Relaxed structures from a DFT study of Ru(CO)5 adsorbed on Al-terminated RuAl(100)

They can include metastable forms and reference structures, such as a clean host or a free molecule. Learned potentials proposed many of the starting structures, and made any amorphous part.

A slab (Al72C5O5Ru55), relaxed in rev-vdW-DF2 with the first 72 atoms held:
137
Lattice="12.6974 0 0 0 12.6974 0 0 0 27.5" pbc="T T F"
Al 0 0 6
Al 4.233 0 6
Al 8.465 0 6
Al 2.116 2.116 6
Al 6.349 2.116 6
Al 10.581 2.116 6
Al 0 4.233 6
Al 4.233 4.233 6
Al 8.465 4.233 6
Al 2.116 6.349 6
Al 6.349 6.349 6
Al 10.581 6.349 6
Al 0 8.465 6
Al 4.233 8.465 6
Al 8.465 8.465 6
Al 2.116 10.581 6
Al 6.349 10.581 6
Al 10.581 10.581 6
Ru 2.116 0 7.496
Ru 6.349 0 7.496
Ru 10.581 0 7.496
Ru 0 2.116 7.496
Ru 4.233 2.116 7.496
Ru 8.465 2.116 7.496
Ru 2.116 4.233 7.496
Ru 6.349 4.233 7.496
Ru 10.581 4.233 7.496
Ru 0 6.349 7.496
Ru 4.233 6.349 7.496
Ru 8.465 6.349 7.496
Ru 2.116 8.465 7.496
Ru 6.349 8.465 7.496
Ru 10.581 8.465 7.496
Ru 0 10.581 7.496
Ru 4.233 10.581 7.496
Ru 8.465 10.581 7.496
Al 0 0 8.993
Al 4.233 0 8.993
Al 8.465 0 8.993
Al 2.116 2.116 8.993
Al 6.349 2.116 8.993
Al 10.581 2.116 8.993
Al 0 4.233 8.993
Al 4.233 4.233 8.993
Al 8.465 4.233 8.993
Al 2.116 6.349 8.993
Al 6.349 6.349 8.993
Al 10.581 6.349 8.993
Al 0 8.465 8.993
Al 4.233 8.465 8.993
Al 8.465 8.465 8.993
Al 2.116 10.581 8.993
Al 6.349 10.581 8.993
Al 10.581 10.581 8.993
Ru 2.116 0 10.489
Ru 6.349 0 10.489
Ru 10.581 0 10.489
Ru 0 2.116 10.489
Ru 4.233 2.116 10.489
Ru 8.465 2.116 10.489
Ru 2.116 4.233 10.489
Ru 6.349 4.233 10.489
Ru 10.581 4.233 10.489
Ru 0 6.349 10.489
Ru 4.233 6.349 10.489
Ru 8.465 6.349 10.489
Ru 2.116 8.465 10.489
Ru 6.349 8.465 10.489
Ru 10.581 8.465 10.489
Ru 0 10.581 10.489
Ru 4.233 10.581 10.489
Ru 8.465 10.581 10.489
Al 6.314 2.113 11.937
Al 8.469 4.268 11.937
Al 2.112 6.313 11.939
Al 4.268 8.469 11.939
Al 0.002 0.004 11.965
Al 2.095 2.097 11.968
Al 10.594 2.101 11.962
Al 4.226 4.227 11.95
Al 12.691 4.225 11.967
Al 6.354 6.355 11.95
Al 10.588 6.354 11.965
Al 8.484 8.486 11.968
Al 12.686 8.481 11.961
Al 2.101 10.592 11.961
Al 6.357 10.588 11.967
Al 10.577 10.579 11.965
Al 4.228 12.691 11.964
Al 8.48 12.685 11.962
Ru 8.43 2.151 13.405
Ru 2.15 8.432 13.408
Ru 4.215 2.108 13.527
Ru 2.107 4.213 13.531
Ru 6.339 4.242 13.522
Ru 4.24 6.341 13.523
Ru 8.473 6.367 13.527
Ru 6.369 8.475 13.531
Ru 6.353 0.011 13.552
Ru 12.649 2.094 13.571
Ru 10.57 4.229 13.552
Ru 0.01 6.352 13.553
Ru 10.628 8.48 13.561
Ru 4.229 10.571 13.553
Ru 8.487 10.63 13.572
Ru 12.648 10.63 13.577
Ru 2.102 12.65 13.561
Ru 10.624 12.654 13.598
Al 8.435 0.133 14.847
Al 2.094 2.09 14.775
Al 6.347 2.135 14.757
Al 10.448 2.146 14.847
Al 4.22 4.221 14.771
Al 8.446 4.235 14.757
Al 12.691 4.217 14.786
Al 2.132 6.349 14.758
Al 6.36 6.361 14.771
Al 10.586 6.363 14.783
Al 4.232 8.449 14.758
Al 0.125 8.451 14.84
Al 8.491 8.487 14.775
Al 2.13 10.456 14.84
Al 6.364 10.587 14.786
Al 4.218 12.692 14.784
Al 0.094 0.063 15.011
Al 10.517 10.487 15.015
C 10.634 12.645 15.64
C 12.599 10.679 15.666
O 9.688 0.894 16.169
O 0.864 9.716 16.153
Ru 11.623 11.664 17.223
C 12.007 0.632 18.105
C 9.952 11.358 18.13
C 12.651 10.6 18.517
O 12.243 1.661 18.575
O 8.916 11.174 18.607
O 0.546 9.984 19.287

A slab (Al72C5O5Ru55), relaxed in rev-vdW-DF2 with the first 72 atoms held:
137
Lattice="12.6974 0 0 0 12.6974 0 0 0 27.5" pbc="T T F"
Al 0 0 6
Al 4.233 0 6
Al 8.465 0 6
Al 2.116 2.116 6
Al 6.349 2.116 6
Al 10.581 2.116 6
Al 0 4.233 6
Al 4.233 4.233 6
Al 8.465 4.233 6
Al 2.116 6.349 6
Al 6.349 6.349 6
Al 10.581 6.349 6
Al 0 8.465 6
Al 4.233 8.465 6
Al 8.465 8.465 6
Al 2.116 10.581 6
Al 6.349 10.581 6
Al 10.581 10.581 6
Ru 2.116 0 7.496
Ru 6.349 0 7.496
Ru 10.581 0 7.496
Ru 0 2.116 7.496
Ru 4.233 2.116 7.496
Ru 8.465 2.116 7.496
Ru 2.116 4.233 7.496
Ru 6.349 4.233 7.496
Ru 10.581 4.233 7.496
Ru 0 6.349 7.496
Ru 4.233 6.349 7.496
Ru 8.465 6.349 7.496
Ru 2.116 8.465 7.496
Ru 6.349 8.465 7.496
Ru 10.581 8.465 7.496
Ru 0 10.581 7.496
Ru 4.233 10.581 7.496
Ru 8.465 10.581 7.496
Al 0 0 8.993
Al 4.233 0 8.993
Al 8.465 0 8.993
Al 2.116 2.116 8.993
Al 6.349 2.116 8.993
Al 10.581 2.116 8.993
Al 0 4.233 8.993
Al 4.233 4.233 8.993
Al 8.465 4.233 8.993
Al 2.116 6.349 8.993
Al 6.349 6.349 8.993
Al 10.581 6.349 8.993
Al 0 8.465 8.993
Al 4.233 8.465 8.993
Al 8.465 8.465 8.993
Al 2.116 10.581 8.993
Al 6.349 10.581 8.993
Al 10.581 10.581 8.993
Ru 2.116 0 10.489
Ru 6.349 0 10.489
Ru 10.581 0 10.489
Ru 0 2.116 10.489
Ru 4.233 2.116 10.489
Ru 8.465 2.116 10.489
Ru 2.116 4.233 10.489
Ru 6.349 4.233 10.489
Ru 10.581 4.233 10.489
Ru 0 6.349 10.489
Ru 4.233 6.349 10.489
Ru 8.465 6.349 10.489
Ru 2.116 8.465 10.489
Ru 6.349 8.465 10.489
Ru 10.581 8.465 10.489
Ru 0 10.581 10.489
Ru 4.233 10.581 10.489
Ru 8.465 10.581 10.489
Al 4.268 4.229 11.939
Al 6.354 6.342 11.95
Al 2.112 6.384 11.939
Al 8.468 8.43 11.937
Al 6.313 10.585 11.938
Al 4.227 0.007 11.965
Al 8.48 0.012 11.962
Al 2.101 2.105 11.961
Al 6.356 2.11 11.967
Al 10.577 2.118 11.965
Al 8.483 4.212 11.968
Al 12.686 4.217 11.961
Al 10.588 6.345 11.964
Al 4.226 8.47 11.95
Al 12.691 8.473 11.967
Al 2.095 10.6 11.968
Al 10.594 10.597 11.962
Al 0.002 12.693 11.966
Ru 2.149 4.266 13.408
Ru 8.43 10.546 13.405
Ru 6.368 4.223 13.53
Ru 8.473 6.331 13.527
Ru 4.24 6.357 13.523
Ru 2.106 8.485 13.531
Ru 6.339 8.456 13.522
Ru 4.214 10.589 13.528
Ru 2.1 0.047 13.563
Ru 10.624 0.043 13.599
Ru 4.229 2.127 13.553
Ru 8.486 2.068 13.57
Ru 12.648 2.067 13.577
Ru 10.628 4.219 13.559
Ru 0.01 6.346 13.553
Ru 10.57 8.469 13.552
Ru 12.648 10.605 13.573
Ru 6.352 12.687 13.552
Al 4.217 0.005 14.783
Al 6.364 2.111 14.786
Al 2.129 2.241 14.841
Al 0.124 4.246 14.84
Al 4.232 4.249 14.758
Al 8.491 4.21 14.774
Al 2.132 6.349 14.758
Al 6.36 6.337 14.771
Al 10.586 6.335 14.784
Al 4.22 8.476 14.771
Al 8.446 8.463 14.757
Al 12.691 8.48 14.786
Al 2.094 10.608 14.776
Al 6.346 10.563 14.757
Al 10.448 10.552 14.848
Al 8.434 12.565 14.846
Al 10.517 2.212 15.005
Al 0.092 12.634 15.02
C 10.631 0.055 15.64
C 12.597 2.019 15.667
O 0.864 2.98 16.153
O 9.686 11.805 16.17
Ru 11.594 1.061 17.223
C 9.925 1.502 18.065
C 11.841 12.096 18.17
O 8.893 1.773 18.512
C 12.66 2.086 18.518
O 11.99 11.066 18.67
O 0.576 2.68 19.289

A slab (Al72C5O5Ru55), relaxed in rev-vdW-DF2 with the first 72 atoms held:
137
Lattice="12.6974 0 0 0 12.6974 0 0 0 27.5" pbc="T T F"
Al 0 0 6
Al 4.233 0 6
Al 8.465 0 6
Al 2.116 2.116 6
Al 6.349 2.116 6
Al 10.581 2.116 6
Al 0 4.233 6
Al 4.233 4.233 6
Al 8.465 4.233 6
Al 2.116 6.349 6
Al 6.349 6.349 6
Al 10.581 6.349 6
Al 0 8.465 6
Al 4.233 8.465 6
Al 8.465 8.465 6
Al 2.116 10.581 6
Al 6.349 10.581 6
Al 10.581 10.581 6
Ru 2.116 0 7.496
Ru 6.349 0 7.496
Ru 10.581 0 7.496
Ru 0 2.116 7.496
Ru 4.233 2.116 7.496
Ru 8.465 2.116 7.496
Ru 2.116 4.233 7.496
Ru 6.349 4.233 7.496
Ru 10.581 4.233 7.496
Ru 0 6.349 7.496
Ru 4.233 6.349 7.496
Ru 8.465 6.349 7.496
Ru 2.116 8.465 7.496
Ru 6.349 8.465 7.496
Ru 10.581 8.465 7.496
Ru 0 10.581 7.496
Ru 4.233 10.581 7.496
Ru 8.465 10.581 7.496
Al 0 0 8.993
Al 4.233 0 8.993
Al 8.465 0 8.993
Al 2.116 2.116 8.993
Al 6.349 2.116 8.993
Al 10.581 2.116 8.993
Al 0 4.233 8.993
Al 4.233 4.233 8.993
Al 8.465 4.233 8.993
Al 2.116 6.349 8.993
Al 6.349 6.349 8.993
Al 10.581 6.349 8.993
Al 0 8.465 8.993
Al 4.233 8.465 8.993
Al 8.465 8.465 8.993
Al 2.116 10.581 8.993
Al 6.349 10.581 8.993
Al 10.581 10.581 8.993
Ru 2.116 0 10.489
Ru 6.349 0 10.489
Ru 10.581 0 10.489
Ru 0 2.116 10.489
Ru 4.233 2.116 10.489
Ru 8.465 2.116 10.489
Ru 2.116 4.233 10.489
Ru 6.349 4.233 10.489
Ru 10.581 4.233 10.489
Ru 0 6.349 10.489
Ru 4.233 6.349 10.489
Ru 8.465 6.349 10.489
Ru 2.116 8.465 10.489
Ru 6.349 8.465 10.489
Ru 10.581 8.465 10.489
Ru 0 10.581 10.489
Ru 4.233 10.581 10.489
Ru 8.465 10.581 10.489
Al 2.1 2.119 11.942
Al 4.232 4.245 11.941
Al 10.58 6.315 11.935
Al 2.122 6.35 11.949
Al 0.034 8.467 11.937
Al 8.451 0.003 11.977
Al 6.352 2.092 11.981
Al 10.572 2.099 11.964
Al 8.466 4.224 11.96
Al 12.696 4.223 11.95
Al 6.356 6.366 11.953
Al 4.25 8.478 11.96
Al 8.453 8.485 11.958
Al 2.12 10.577 11.957
Al 6.346 10.608 11.985
Al 10.562 10.592 11.96
Al 4.254 12.693 11.957
Al 12.679 12.691 11.954
Ru 10.613 8.433 13.405
Ru 4.211 2.131 13.476
Ru 8.446 2.096 13.538
Ru 12.688 2.103 13.542
Ru 2.11 4.234 13.522
Ru 10.584 4.217 13.523
Ru 6.346 4.261 13.515
Ru 0.011 6.339 13.518
Ru 4.243 6.363 13.517
Ru 8.479 6.357 13.54
Ru 2.134 8.467 13.527
Ru 2.084 12.694 13.495
Ru 6.394 8.485 13.554
Ru 4.257 10.601 13.55
Ru 8.405 10.642 13.587
Ru 12.688 10.564 13.554
Ru 10.569 12.649 13.555
Ru 6.381 0.02 13.77
Al 4.135 0.035 14.754
Al 2.125 2.115 14.765
Al 10.56 2.097 14.775
Al 4.221 4.242 14.753
Al 8.466 4.217 14.764
Al 12.693 4.223 14.773
Al 10.599 6.35 14.752
Al 2.129 6.354 14.768
Al 6.359 6.374 14.777
Al -0.001 8.442 14.756
Al 8.584 8.448 14.831
Al 4.256 8.471 14.775
Al 10.59 10.451 14.839
Al 2.127 10.581 14.769
Al 12.678 12.684 14.786
Al 6.278 2.275 14.864
Al 8.609 0.044 15.025
Al 6.276 10.49 15.017
C 8.353 10.672 15.67
C 6.52 0.207 15.828
O 9.316 9.702 16.147
O 6.105 1.344 16.422
Ru 7.323 11.568 17.255
C 5.564 11.366 17.984
C 7.865 0.366 18.356
O 4.47 11.273 18.351
C 8.146 10.257 18.484
O 8.196 1.28 18.975
O 8.579 9.495 19.228

A slab (Al72C5O5Ru55), relaxed in rev-vdW-DF2 with the first 72 atoms held:
137
Lattice="12.6974 0 0 0 12.6974 0 0 0 27.5" pbc="T T F"
Al 0 0 6
Al 4.233 0 6
Al 8.465 0 6
Al 2.116 2.116 6
Al 6.349 2.116 6
Al 10.581 2.116 6
Al 0 4.233 6
Al 4.233 4.233 6
Al 8.465 4.233 6
Al 2.116 6.349 6
Al 6.349 6.349 6
Al 10.581 6.349 6
Al 0 8.465 6
Al 4.233 8.465 6
Al 8.465 8.465 6
Al 2.116 10.581 6
Al 6.349 10.581 6
Al 10.581 10.581 6
Ru 2.116 0 7.496
Ru 6.349 0 7.496
Ru 10.581 0 7.496
Ru 0 2.116 7.496
Ru 4.233 2.116 7.496
Ru 8.465 2.116 7.496
Ru 2.116 4.233 7.496
Ru 6.349 4.233 7.496
Ru 10.581 4.233 7.496
Ru 0 6.349 7.496
Ru 4.233 6.349 7.496
Ru 8.465 6.349 7.496
Ru 2.116 8.465 7.496
Ru 6.349 8.465 7.496
Ru 10.581 8.465 7.496
Ru 0 10.581 7.496
Ru 4.233 10.581 7.496
Ru 8.465 10.581 7.496
Al 0 0 8.993
Al 4.233 0 8.993
Al 8.465 0 8.993
Al 2.116 2.116 8.993
Al 6.349 2.116 8.993
Al 10.581 2.116 8.993
Al 0 4.233 8.993
Al 4.233 4.233 8.993
Al 8.465 4.233 8.993
Al 2.116 6.349 8.993
Al 6.349 6.349 8.993
Al 10.581 6.349 8.993
Al 0 8.465 8.993
Al 4.233 8.465 8.993
Al 8.465 8.465 8.993
Al 2.116 10.581 8.993
Al 6.349 10.581 8.993
Al 10.581 10.581 8.993
Ru 2.116 0 10.489
Ru 6.349 0 10.489
Ru 10.581 0 10.489
Ru 0 2.116 10.489
Ru 4.233 2.116 10.489
Ru 8.465 2.116 10.489
Ru 2.116 4.233 10.489
Ru 6.349 4.233 10.489
Ru 10.581 4.233 10.489
Ru 0 6.349 10.489
Ru 4.233 6.349 10.489
Ru 8.465 6.349 10.489
Ru 2.116 8.465 10.489
Ru 6.349 8.465 10.489
Ru 10.581 8.465 10.489
Ru 0 10.581 10.489
Ru 4.233 10.581 10.489
Ru 8.465 10.581 10.489
Al 6.313 2.113 11.937
Al 8.468 4.268 11.937
Al 2.112 6.313 11.939
Al 4.268 8.469 11.939
Al 0.002 0.004 11.965
Al 2.095 2.097 11.968
Al 10.594 2.101 11.962
Al 4.226 4.227 11.95
Al 12.691 4.224 11.967
Al 6.354 6.355 11.95
Al 10.588 6.353 11.964
Al 8.484 8.486 11.968
Al 12.686 8.481 11.961
Al 2.101 10.593 11.961
Al 6.356 10.587 11.967
Al 10.577 10.58 11.965
Al 4.227 12.691 11.965
Al 8.48 12.685 11.962
Ru 8.43 2.151 13.405
Ru 2.15 8.431 13.408
Ru 4.214 2.108 13.527
Ru 2.106 4.213 13.531
Ru 6.339 4.242 13.522
Ru 4.24 6.341 13.523
Ru 8.473 6.366 13.527
Ru 6.368 8.474 13.531
Ru 6.352 0.011 13.552
Ru 12.648 2.093 13.572
Ru 10.57 4.228 13.552
Ru 0.01 6.352 13.553
Ru 10.628 8.479 13.56
Ru 4.229 10.571 13.552
Ru 8.486 10.63 13.571
Ru 12.649 10.631 13.577
Ru 2.101 12.65 13.561
Ru 10.624 12.654 13.598
Al 8.435 0.133 14.846
Al 2.094 2.09 14.775
Al 6.346 2.135 14.757
Al 10.448 2.145 14.847
Al 4.22 4.221 14.771
Al 8.446 4.234 14.757
Al 12.691 4.217 14.786
Al 2.132 6.349 14.758
Al 6.36 6.361 14.771
Al 10.586 6.362 14.784
Al 4.232 8.449 14.758
Al 0.125 8.452 14.84
Al 8.491 8.487 14.775
Al 2.13 10.456 14.84
Al 6.364 10.587 14.786
Al 4.218 12.692 14.783
Al 0.094 0.064 15.018
Al 10.518 10.487 15.008
C 10.632 12.643 15.64
C 12.599 10.679 15.666
O 9.687 0.892 16.169
O 0.866 9.717 16.153
Ru 11.607 11.648 17.223
C 9.947 11.213 18.088
C 11.862 0.622 18.15
C 12.694 10.644 18.517
O 12.018 1.657 18.637
O 8.922 10.946 18.55
O 0.628 10.067 19.286
